Relaxed structures: C2/m Ni3Sn4(20-1) on P63/mmc Sc2O2S(0001)

3 cells of Ni3Sn4(20-1) on 8 of Sc2O2S(0001), with [1-32] along [5-4-10]; the film is strained by +2.5% and +0.8% in the plane and −0.9% along its normal. The learned potential PET-MAD placed the film on the substrate, for up to three pairs of terminations. DFT then relaxed up to 6 Å on each side of the interface, with the rest of the substrate held and the rest of the film rigid, and the same atoms of each slab alone.

The interface (27 Ni, 48 O, 24 S, 48 Sc and 36 Sn atoms), relaxed in r2SCAN+rVV10:
183
Lattice="-1.7637 9.1644 0 -8.8185 -3.0548 0 0 0 44.8" pbc="T T F"
O -8.821 -1.017 7.024
O -5.294 -1.017 7.024
O -7.058 2.037 7.024
O -3.53 2.038 7.024
O -8.821 5.092 7.024
O -5.294 5.092 7.024
O -1.766 5.092 7.024
O -3.53 8.147 7.024
Sc -7.059 -2.037 7.601
Sc -8.823 1.018 7.601
Sc -5.295 1.018 7.601
Sc -1.768 1.018 7.601
Sc -7.059 4.072 7.601
Sc -3.532 4.072 7.601
Sc -5.295 7.127 7.601
Sc -1.768 7.127 7.601
S -7.059 -0.001 9.384
S -3.531 -0.001 9.384
S -0.004 -0.001 9.384
S -8.822 3.054 9.384
S -5.295 3.054 9.384
S -1.768 3.054 9.384
S -7.059 6.108 9.384
S -3.531 6.109 9.384
Sc -7.058 -2.038 11.172
Sc -8.822 1.017 11.172
Sc -5.295 1.017 11.172
Sc -1.767 1.016 11.172
Sc -7.058 4.071 11.172
Sc -3.531 4.071 11.172
Sc -5.295 7.126 11.172
Sc -1.767 7.126 11.172
O -8.823 -1.019 11.688
O -5.295 -1.019 11.688
O -7.059 2.036 11.688
O -3.531 2.036 11.688
O -8.823 5.091 11.688
O -5.295 5.091 11.688
O -1.768 5.091 11.688
O -3.531 8.146 11.688
O -7.055 -2.036 13.318
O -8.818 1.018 13.318
O -5.291 1.018 13.318
O -1.764 1.018 13.318
O -7.055 4.073 13.318
O -3.527 4.073 13.318
O -5.291 7.128 13.318
O -1.764 7.128 13.318
Sc -8.818 -1.018 13.842
Sc -5.291 -1.018 13.842
Sc -7.055 2.037 13.842
Sc -3.527 2.037 13.842
Sc -8.818 5.091 13.842
Sc -5.291 5.091 13.842
Sc -1.764 5.091 13.842
Sc -3.527 8.146 13.842
S -7.055 0 15.634
S -3.527 0 15.634
S 0 0 15.634
S -8.818 3.055 15.634
S -5.291 3.055 15.634
S -1.764 3.055 15.634
S -7.055 6.11 15.634
S -3.527 6.11 15.634
Sc -8.818 -1.018 17.427
Sc -5.291 -1.018 17.427
Sc -7.055 2.037 17.427
Sc -3.527 2.037 17.427
Sc -8.818 5.091 17.427
Sc -5.291 5.091 17.427
Sc -1.764 5.091 17.427
Sc -3.527 8.146 17.427
O -7.055 -2.036 17.951
O -8.818 1.018 17.951
O -5.291 1.018 17.951
O -1.764 1.018 17.951
O -7.055 4.073 17.951
O -3.527 4.073 17.951
O -5.291 7.128 17.951
O -1.764 7.128 17.951
O -8.804 -1.022 19.573
O -5.29 -1.017 19.588
O -7.047 2.031 19.573
O -3.539 2.028 19.575
O -8.813 5.103 19.582
O -5.3 5.09 19.581
O -1.764 5.09 19.565
O -3.534 8.15 19.573
Sc -7.047 -2.036 20.095
Sc -8.816 1.02 20.077
Sc -5.291 1.02 20.106
Sc -1.765 1.015 20.084
Sc -7.054 4.071 20.106
Sc -3.532 4.072 20.082
Sc -5.29 7.125 20.11
Sc -1.767 7.126 20.09
S -1.765 3.015 21.813
S -8.792 3.063 21.84
S -7.028 0.002 21.921
S -3.528 -0.008 21.944
S -0.029 -0.002 21.882
S -5.315 3.033 21.914
S -7.037 6.134 21.947
S -3.542 6.128 21.85
Sc -3.44 4.045 23.527
Sc -7.103 -2.051 23.629
Sc -8.841 1.062 23.56
Sc -1.764 7.087 23.649
Sc -1.802 0.95 23.67
Sc -5.3 1.065 23.796
Sc -7.104 4.071 23.788
Sc -5.274 7.141 23.806
O -1.755 5.069 24.02
O -8.864 5.093 24.094
O -8.905 -1.011 24.154
O -5.204 5.033 24.191
O -5.205 -0.899 24.349
O -7.173 2.041 24.321
O -3.47 2.065 24.258
O -3.503 8.062 24.317
Ni -8.078 1.904 26.282
Sn -0.659 2.68 26.302
Sn -4.472 4.807 26.32
Ni -3.131 7.178 26.331
Ni -4.845 -0.265 26.353
Ni -3.289 2.415 26.365
Sn -7.913 6.571 26.523
Ni -8.694 -2.756 26.93
Sn -9.488 3.959 26.994
Ni -6.909 4.257 26.965
Ni -1.984 4.746 27.2
Sn -2.451 0.084 27.3
Sn -5.742 1.958 27.274
Ni -7.22 -0.381 27.381
Ni -5.509 6.809 27.369
Sn -8.701 1.297 28.827
Sn -3.349 6.332 28.842
Sn -5.173 -0.827 28.905
Sn -2.838 3.208 29.027
Sn -8.135 -1.859 29.196
Sn -6.339 5.272 29.205
Sn -2.196 0.283 30.299
Sn -5.697 2.304 30.295
Sn -9.237 4.334 30.269
Ni -0.82 2.691 30.777
Ni -4.296 4.697 30.783
Ni -7.844 6.765 30.855
Ni -4.693 0.003 31.157
Ni -8.22 2.039 31.157
Ni -2.929 7.13 31.157
Ni -8.589 -2.687 31.558
Ni -3.298 2.404 31.558
Ni -6.826 4.441 31.558
Sn -7.2 -0.265 31.889
Sn -1.909 4.827 31.889
Sn -5.437 6.863 31.889
Sn -1.261 1.865 33.193
Sn -4.789 3.902 33.193
Sn -8.316 5.938 33.193
Sn -4.205 0.845 33.447
Sn -7.732 2.882 33.447
Sn -2.441 7.973 33.447
Sn -7.091 -0.081 34.929
Sn -1.8 5.01 34.929
Sn -5.328 7.047 34.929
Ni -2.175 0.284 35.036
Ni -5.702 2.321 35.036
Ni -9.23 4.357 35.036
Ni -0.808 2.656 35.544
Ni -4.336 4.692 35.544
Ni -7.863 6.729 35.544
Ni -4.666 0.045 35.857
Ni -8.194 2.082 35.857
Ni -2.903 7.173 35.857
Sn -8.614 -2.714 36.238
Sn -3.323 2.377 36.238
Sn -6.851 4.413 36.238
Sn -2.61 -0.465 37.621
Sn -6.138 1.571 37.621
Sn -9.665 3.608 37.621
Sn -5.557 -1.498 37.825
Sn -9.085 0.539 37.825
Sn -3.794 5.63 37.825

The strained slab of C2/m Ni3Sn4(20-1) alone (27 Ni and 36 Sn atoms), relaxed in r2SCAN+rVV10:
63
Lattice="-1.7637 9.1644 0 -8.8185 -3.0548 0 0 0 25.6" pbc="T T F"
Sn -0.726 2.773 6.956
Sn -4.254 4.81 6.956
Sn -7.781 6.846 6.956
Ni -4.726 -0.08 7.43
Ni -8.253 1.956 7.43
Ni -2.962 7.047 7.43
Ni -8.552 -2.634 7.604
Ni -3.261 2.457 7.604
Ni -6.788 4.494 7.604
Sn -2.284 0.075 7.875
Sn -5.811 2.112 7.876
Sn -9.338 4.148 7.876
Ni -7.235 -0.354 8.087
Ni -1.944 4.737 8.087
Ni -5.471 6.774 8.087
Sn -5.171 -0.852 9.722
Sn -8.698 1.185 9.722
Sn -3.407 6.276 9.722
Sn -8.118 -1.884 9.945
Sn -2.827 3.207 9.945
Sn -6.354 5.244 9.945
Sn -2.177 0.257 11.083
Sn -5.705 2.294 11.083
Sn -9.232 4.331 11.083
Ni -0.786 2.668 11.627
Ni -4.313 4.705 11.627
Ni -7.841 6.741 11.627
Ni -4.682 -0.003 11.975
Ni -8.21 2.034 11.975
Ni -2.918 7.125 11.975
Ni -8.579 -2.692 12.376
Ni -3.288 2.399 12.376
Ni -6.815 4.435 12.376
Sn -7.189 -0.27 12.707
Sn -1.898 4.821 12.707
Sn -5.426 6.858 12.707
Sn -1.25 1.86 14.011
Sn -4.778 3.896 14.011
Sn -8.305 5.933 14.011
Sn -4.194 0.84 14.265
Sn -7.721 2.877 14.265
Sn -2.43 7.968 14.265
Sn -7.08 -0.086 15.747
Sn -1.789 5.005 15.747
Sn -5.317 7.042 15.747
Ni -2.164 0.279 15.854
Ni -5.691 2.316 15.854
Ni -9.219 4.352 15.854
Ni -0.797 2.651 16.362
Ni -4.325 4.687 16.362
Ni -7.852 6.724 16.362
Ni -4.655 0.04 16.675
Ni -8.183 2.076 16.675
Ni -2.892 7.168 16.675
Sn -8.604 -2.72 17.056
Sn -3.312 2.372 17.056
Sn -6.84 4.408 17.056
Sn -2.6 -0.471 18.439
Sn -6.127 1.566 18.439
Sn -9.654 3.603 18.439
Sn -5.546 -1.503 18.643
Sn -9.074 0.534 18.643
Sn -3.783 5.625 18.643

The interface (27 Ni, 48 O, 24 S, 48 Sc and 36 Sn atoms), relaxed in r2SCAN+rVV10:
183
Lattice="-1.7637 9.1644 0 -8.8185 -3.0548 0 0 0 44.8" pbc="T T F"
O -8.821 -1.017 6.734
O -5.294 -1.017 6.734
O -7.058 2.037 6.734
O -3.53 2.038 6.734
O -8.821 5.092 6.734
O -5.294 5.092 6.734
O -1.766 5.092 6.734
O -3.53 8.147 6.734
Sc -7.059 -2.037 7.311
Sc -8.823 1.018 7.311
Sc -5.295 1.018 7.311
Sc -1.768 1.018 7.311
Sc -7.059 4.072 7.311
Sc -3.532 4.072 7.311
Sc -5.295 7.127 7.311
Sc -1.768 7.127 7.311
S -7.059 -0.001 9.094
S -3.531 -0.001 9.094
S -0.004 -0.001 9.094
S -8.822 3.054 9.094
S -5.295 3.054 9.094
S -1.768 3.054 9.094
S -7.059 6.108 9.094
S -3.531 6.109 9.094
Sc -7.058 -2.038 10.883
Sc -8.822 1.017 10.883
Sc -5.295 1.017 10.883
Sc -1.767 1.016 10.883
Sc -7.058 4.071 10.883
Sc -3.531 4.071 10.883
Sc -5.295 7.126 10.883
Sc -1.767 7.126 10.883
O -8.823 -1.019 11.398
O -5.295 -1.019 11.398
O -7.059 2.036 11.398
O -3.531 2.036 11.398
O -8.823 5.091 11.398
O -5.295 5.091 11.398
O -1.768 5.091 11.398
O -3.531 8.146 11.398
O -7.055 -2.036 13.029
O -8.818 1.018 13.029
O -5.291 1.018 13.029
O -1.764 1.018 13.029
O -7.055 4.073 13.029
O -3.527 4.073 13.029
O -5.291 7.128 13.029
O -1.764 7.128 13.029
Sc -8.818 -1.018 13.552
Sc -5.291 -1.018 13.552
Sc -7.055 2.037 13.552
Sc -3.527 2.037 13.552
Sc -8.818 5.091 13.552
Sc -5.291 5.091 13.552
Sc -1.764 5.091 13.552
Sc -3.527 8.146 13.552
S -7.055 0 15.345
S -3.527 0 15.345
S 0 0 15.345
S -8.818 3.055 15.345
S -5.291 3.055 15.345
S -1.764 3.055 15.345
S -7.055 6.11 15.345
S -3.527 6.11 15.345
Sc -8.818 -1.018 17.137
Sc -5.291 -1.018 17.137
Sc -7.055 2.037 17.137
Sc -3.527 2.037 17.137
Sc -8.818 5.091 17.137
Sc -5.291 5.091 17.137
Sc -1.764 5.091 17.137
Sc -3.527 8.146 17.137
O -7.055 -2.036 17.661
O -8.818 1.018 17.661
O -5.291 1.018 17.661
O -1.764 1.018 17.661
O -7.055 4.073 17.661
O -3.527 4.073 17.661
O -5.291 7.128 17.661
O -1.764 7.128 17.661
O -8.821 -1.025 19.283
O -5.288 -1.015 19.285
O -7.054 2.038 19.284
O -3.528 2.035 19.286
O -8.823 5.093 19.284
O -5.284 5.094 19.287
O -1.77 5.093 19.289
O -3.529 8.144 19.285
Sc -7.055 -2.034 19.796
Sc -8.82 1.015 19.802
Sc -5.293 1.021 19.807
Sc -1.767 1.018 19.801
Sc -7.051 4.073 19.799
Sc -3.527 4.072 19.812
Sc -5.289 7.129 19.802
Sc -1.766 7.127 19.802
S -7.062 0.003 21.576
S -3.514 -0.008 21.612
S -8.82 3.058 21.58
S -5.276 3.059 21.593
S -1.761 3.058 21.587
S -7.059 6.107 21.565
S -3.529 6.129 21.636
S -1.79 9.145 21.606
Sc -7.075 -2.047 23.333
Sc -7.053 4.073 23.348
Sc -8.791 1.013 23.377
Sc -5.281 1.032 23.402
Sc -1.776 1.065 23.355
Sc -3.528 4.083 23.445
Sc -5.363 7.096 23.376
Sc -1.702 7.1 23.388
O -8.834 -1.051 23.922
O -5.332 -1.029 23.859
O -7.051 2.061 23.88
O -3.478 2.054 23.927
O -8.81 5.115 23.891
O -5.341 5.098 23.923
O -1.716 5.081 23.892
O -3.576 8.148 24.145
Sn -3.13 7.893 26.438
Sn -9.177 3.254 26.514
Sn -5.367 1.074 26.559
Sn -3.252 4.836 26.679
Sn -6.705 7.128 26.741
Sn -8.398 0.196 26.783
Sn -2.465 2.251 28.099
Sn -5.994 4.304 28.136
Sn -9.458 6.365 28.057
Ni -4.59 6.647 28.327
Ni -1.124 4.64 28.438
Ni -6.38 -0.427 28.45
Ni -1.448 -0.055 28.704
Ni -4.96 2.026 28.825
Ni -8.491 4.072 28.82
Ni -8.898 -0.752 29.223
Ni -3.588 4.387 29.312
Ni -7.095 6.433 29.314
Sn -3.962 -0.382 29.407
Sn -7.52 1.709 29.446
Sn -2.198 6.774 29.481
Sn -6.852 -1.247 30.877
Sn -1.554 3.82 30.873
Sn -5.068 5.874 30.868
Sn -0.971 0.76 31.114
Sn -4.483 2.832 31.17
Sn -8.016 4.886 31.17
Sn -3.861 -0.161 32.449
Sn -7.388 1.876 32.449
Sn -2.097 6.967 32.449
Ni -2.468 2.265 32.778
Ni -5.995 4.301 32.778
Ni -9.523 6.338 32.778
Ni -6.367 -0.43 33.18
Ni -1.076 4.661 33.18
Ni -4.603 6.698 33.18
Ni -1.445 -0.065 33.581
Ni -4.972 1.971 33.581
Ni -8.5 4.008 33.581
Sn -8.874 -0.695 34.003
Sn -3.583 4.396 34.003
Sn -7.111 6.433 34.003
Sn -2.922 1.455 35.226
Sn -6.449 3.491 35.226
Sn -9.976 5.528 35.226
Sn -5.878 0.413 35.429
Sn -9.406 2.45 35.429
Sn -4.115 7.541 35.429
Sn -8.779 -0.542 37.142
Ni -3.837 -0.124 37.076
Ni -7.364 1.912 37.076
Sn -3.488 4.549 37.142
Sn -7.016 6.586 37.142
Ni -2.073 7.004 37.076
Ni -2.502 2.187 37.582
Ni -6.029 4.224 37.582
Ni -9.556 6.26 37.582
Ni -6.35 -0.407 37.685
Ni -1.059 4.684 37.685
Ni -4.586 6.721 37.685
Sn -1.524 -0.19 38.206
Sn -5.052 1.846 38.206
Sn -8.579 3.883 38.206

The strained slab of C2/m Ni3Sn4(20-1) alone (27 Ni and 36 Sn atoms), relaxed in r2SCAN+rVV10:
63
Lattice="-1.7637 9.1644 0 -8.8185 -3.0548 0 0 0 25.6" pbc="T T F"
Sn -5.501 1.097 6.924
Sn -9.037 3.137 6.924
Sn -3.735 8.222 6.924
Sn -8.489 -0.002 7.086
Sn -3.201 5.084 7.083
Sn -6.726 7.124 7.085
Sn -2.478 2.262 8.518
Sn -6.005 4.299 8.519
Sn -9.533 6.336 8.517
Ni -6.428 -0.506 8.845
Ni -1.137 4.584 8.844
Ni -4.666 6.621 8.844
Ni -1.444 -0.02 9.233
Ni -4.972 2.016 9.233
Ni -8.499 4.052 9.233
Ni -8.906 -0.726 9.732
Ni -3.614 4.367 9.734
Ni -7.143 6.403 9.733
Sn -3.999 -0.373 9.761
Sn -7.527 1.664 9.762
Sn -2.236 6.755 9.76
Sn -6.865 -1.264 11.313
Sn -1.574 3.828 11.313
Sn -5.102 5.864 11.313
Sn -0.989 0.77 11.592
Sn -4.517 2.807 11.593
Sn -8.044 4.843 11.592
Sn -3.879 -0.171 12.888
Sn -7.406 1.866 12.888
Sn -2.115 6.957 12.888
Ni -2.486 2.255 13.217
Ni -6.013 4.292 13.217
Ni -9.541 6.328 13.217
Ni -6.385 -0.44 13.619
Ni -1.094 4.652 13.619
Ni -4.621 6.688 13.619
Ni -1.463 -0.075 14.02
Ni -4.99 1.962 14.02
Ni -8.518 3.998 14.02
Sn -8.892 -0.705 14.442
Sn -3.601 4.386 14.442
Sn -7.129 6.423 14.442
Sn -2.94 1.445 15.665
Sn -6.467 3.481 15.665
Sn -9.995 5.518 15.665
Sn -5.896 0.404 15.868
Sn -9.424 2.44 15.868
Sn -4.133 7.532 15.868
Ni -3.855 -0.134 17.515
Ni -7.383 1.903 17.515
Ni -2.091 6.994 17.515
Sn -8.797 -0.552 17.581
Sn -3.506 4.54 17.581
Sn -7.034 6.576 17.581
Ni -2.52 2.178 18.021
Ni -6.047 4.214 18.021
Ni -9.575 6.251 18.021
Ni -6.368 -0.417 18.124
Ni -1.077 4.675 18.124
Ni -4.604 6.711 18.124
Sn -1.542 -0.2 18.645
Sn -5.07 1.837 18.645
Sn -8.597 3.873 18.645

The interface (27 Ni, 48 O, 24 S, 48 Sc and 36 Sn atoms), relaxed in r2SCAN+rVV10:
183
Lattice="-1.7637 9.1644 0 -8.8185 -3.0548 0 0 0 46.08" pbc="T T F"
O -8.821 -1.017 6.975
O -5.294 -1.017 6.975
O -7.058 2.037 6.975
O -3.53 2.038 6.975
O -8.821 5.092 6.975
O -5.294 5.092 6.975
O -1.766 5.092 6.975
O -3.53 8.147 6.975
Sc -7.059 -2.037 7.551
Sc -8.823 1.018 7.551
Sc -5.295 1.018 7.551
Sc -1.768 1.018 7.551
Sc -7.059 4.072 7.551
Sc -3.532 4.072 7.551
Sc -5.295 7.127 7.551
Sc -1.768 7.127 7.551
S -7.059 -0.001 9.335
S -3.531 -0.001 9.335
S -0.004 -0.001 9.335
S -8.822 3.054 9.335
S -5.295 3.054 9.335
S -1.768 3.054 9.335
S -7.059 6.108 9.335
S -3.531 6.109 9.335
Sc -7.058 -2.038 11.123
Sc -8.822 1.017 11.123
Sc -5.295 1.017 11.123
Sc -1.767 1.016 11.123
Sc -7.058 4.071 11.123
Sc -3.531 4.071 11.123
Sc -5.295 7.126 11.123
Sc -1.767 7.126 11.123
O -8.823 -1.019 11.638
O -5.295 -1.019 11.638
O -7.059 2.036 11.638
O -3.531 2.036 11.638
O -8.823 5.091 11.638
O -5.295 5.091 11.638
O -1.768 5.091 11.638
O -3.531 8.146 11.638
O -7.055 -2.036 13.269
O -8.818 1.018 13.269
O -5.291 1.018 13.269
O -1.764 1.018 13.269
O -7.055 4.073 13.269
O -3.527 4.073 13.269
O -5.291 7.128 13.269
O -1.764 7.128 13.269
Sc -8.818 -1.018 13.792
Sc -5.291 -1.018 13.792
Sc -7.055 2.037 13.792
Sc -3.527 2.037 13.792
Sc -8.818 5.091 13.792
Sc -5.291 5.091 13.792
Sc -1.764 5.091 13.792
Sc -3.527 8.146 13.792
S -7.055 0 15.585
S -3.527 0 15.585
S 0 0 15.585
S -8.818 3.055 15.585
S -5.291 3.055 15.585
S -1.764 3.055 15.585
S -7.055 6.11 15.585
S -3.527 6.11 15.585
Sc -8.818 -1.018 17.378
Sc -5.291 -1.018 17.378
Sc -7.055 2.037 17.378
Sc -3.527 2.037 17.378
Sc -8.818 5.091 17.378
Sc -5.291 5.091 17.378
Sc -1.764 5.091 17.378
Sc -3.527 8.146 17.378
O -7.055 -2.036 17.901
O -8.818 1.018 17.901
O -5.291 1.018 17.901
O -1.764 1.018 17.901
O -7.055 4.073 17.901
O -3.527 4.073 17.901
O -5.291 7.128 17.901
O -1.764 7.128 17.901
O -8.819 -1.019 19.526
O -5.291 -1.021 19.527
O -7.054 2.038 19.523
O -3.529 2.037 19.525
O -8.817 5.091 19.526
O -5.293 5.091 19.525
O -1.767 5.092 19.526
O -3.529 8.142 19.524
Sc -7.055 -2.037 20.05
Sc -8.817 1.018 20.042
Sc -5.294 1.017 20.043
Sc -1.763 1.016 20.04
Sc -7.056 4.074 20.043
Sc -3.53 4.073 20.041
Sc -5.293 7.125 20.044
Sc -1.765 7.129 20.044
S -7.052 0.001 21.832
S -3.522 0.005 21.824
S -8.819 3.046 21.823
S -5.293 3.055 21.838
S -1.776 3.058 21.827
S -10.579 6.1 21.827
S -3.547 6.107 21.844
S -7.051 6.104 21.854
Sc -8.825 1.011 23.62
Sc -5.295 1.027 23.614
Sc -1.765 1.015 23.597
Sc -7.099 4.027 23.606
Sc -3.507 4.049 23.613
Sc -1.773 7.132 23.616
Sc -5.289 7.183 23.618
Sc -7.05 -2.041 23.651
O -8.838 -1.031 24.103
O -5.235 -0.975 24.148
O -1.772 5.127 24.138
O -7.072 2.021 24.19
O -3.534 2.033 24.187
O -8.826 5.038 24.187
O -3.533 8.165 24.184
O -5.312 5.022 24.254
Sn -6.989 -1.804 26.699
Sn -1.621 3.349 26.687
Sn -5.042 5.639 26.668
Sn -1.141 0.148 27.823
Sn -4.663 2.192 27.836
Sn -8.207 4.234 27.831
Ni -3.342 4.525 28.214
Ni -6.839 6.552 28.247
Ni -8.608 -0.561 28.297
Ni -3.666 -0.172 28.512
Ni -7.212 1.868 28.495
Ni -1.93 6.967 28.511
Ni -5.858 4.213 28.949
Ni -2.329 2.166 29.004
Ni -9.387 6.247 29.02
Sn -6.158 -0.41 29.214
Sn -9.707 1.643 29.24
Sn -4.391 6.745 29.335
Sn -9.103 -1.414 30.631
Sn -3.807 3.687 30.601
Sn -7.342 5.722 30.613
Sn -3.221 0.64 30.871
Sn -6.746 2.682 30.852
Sn -10.275 4.706 30.868
Sn -6.112 -0.303 32.196
Sn -9.639 1.734 32.196
Sn -4.348 6.825 32.196
Ni -1.192 0.087 32.525
Ni -4.719 2.123 32.525
Ni -8.246 4.16 32.525
Ni -8.618 -0.572 32.927
Ni -3.327 4.52 32.927
Ni -6.854 6.556 32.927
Ni -3.696 -0.207 33.328
Ni -7.223 1.83 33.328
Ni -1.932 6.921 33.328
Sn -2.307 2.216 33.659
Sn -5.834 4.252 33.659
Sn -9.362 6.289 33.659
Sn -5.191 1.281 34.965
Sn -8.718 3.317 34.965
Sn -3.427 8.409 34.965
Sn -8.139 0.254 35.215
Sn -2.848 5.346 35.215
Sn -6.375 7.382 35.215
Sn -2.23 2.342 36.679
Sn -5.758 4.378 36.679
Sn -9.285 6.415 36.679
Ni -6.093 -0.277 36.793
Ni -9.621 1.76 36.793
Ni -4.33 6.851 36.793
Ni -1.208 0.041 37.313
Ni -4.735 2.077 37.313
Ni -8.262 4.113 37.313
Ni -8.61 -0.562 37.596
Ni -3.319 4.53 37.596
Ni -6.846 6.566 37.596
Sn -3.743 -0.277 37.989
Sn -7.271 1.76 37.989
Sn -1.98 6.851 37.989
Sn -6.674 -1.281 39.226
Sn -1.383 3.81 39.226
Sn -4.911 5.847 39.226

The strained slab of C2/m Ni3Sn4(20-1) alone (27 Ni and 36 Sn atoms), relaxed in r2SCAN+rVV10:
63
Lattice="-1.7637 9.1644 0 -8.8185 -3.0548 0 0 0 25.6" pbc="T T F"
Sn -6.944 -1.732 6.467
Sn -1.652 3.361 6.467
Sn -5.178 5.399 6.468
Sn -1.158 0.144 7.745
Sn -4.685 2.181 7.745
Sn -8.213 4.218 7.745
Ni -8.648 -0.61 8.107
Ni -3.356 4.482 8.107
Ni -6.884 6.518 8.107
Ni -3.701 -0.187 8.386
Ni -7.228 1.85 8.386
Ni -1.937 6.941 8.386
Ni -2.342 2.165 8.875
Ni -5.87 4.201 8.874
Ni -9.397 6.238 8.875
Sn -6.204 -0.449 9.082
Sn -0.912 4.642 9.082
Sn -4.439 6.679 9.083
Sn -9.113 -1.416 10.499
Sn -3.822 3.676 10.499
Sn -7.35 5.712 10.499
Sn -3.234 0.625 10.739
Sn -6.762 2.661 10.739
Sn -10.289 4.698 10.739
Sn -6.127 -0.32 12.069
Sn -9.654 1.717 12.069
Sn -4.363 6.808 12.069
Ni -1.206 0.069 12.399
Ni -4.734 2.106 12.399
Ni -8.261 4.142 12.399
Ni -8.633 -0.589 12.8
Ni -3.342 4.503 12.8
Ni -6.869 6.539 12.8
Ni -3.711 -0.224 13.201
Ni -7.238 1.813 13.201
Ni -1.947 6.904 13.201
Sn -2.322 2.199 13.532
Sn -5.849 4.235 13.532
Sn -9.376 6.272 13.532
Sn -5.206 1.264 14.838
Sn -8.733 3.3 14.838
Sn -3.442 8.391 14.838
Sn -8.153 0.237 15.088
Sn -2.862 5.329 15.088
Sn -6.39 7.365 15.088
Sn -2.245 2.325 16.552
Sn -5.773 4.361 16.552
Sn -9.3 6.398 16.552
Ni -6.108 -0.294 16.666
Ni -9.636 1.742 16.666
Ni -4.344 6.834 16.666
Ni -1.222 0.023 17.186
Ni -4.75 2.06 17.186
Ni -8.277 4.096 17.186
Ni -8.625 -0.579 17.469
Ni -3.334 4.512 17.469
Ni -6.861 6.549 17.469
Sn -3.758 -0.294 17.863
Sn -7.285 1.743 17.863
Sn -1.994 6.834 17.863
Sn -6.689 -1.298 19.099
Sn -1.398 3.793 19.099
Sn -4.926 5.83 19.099
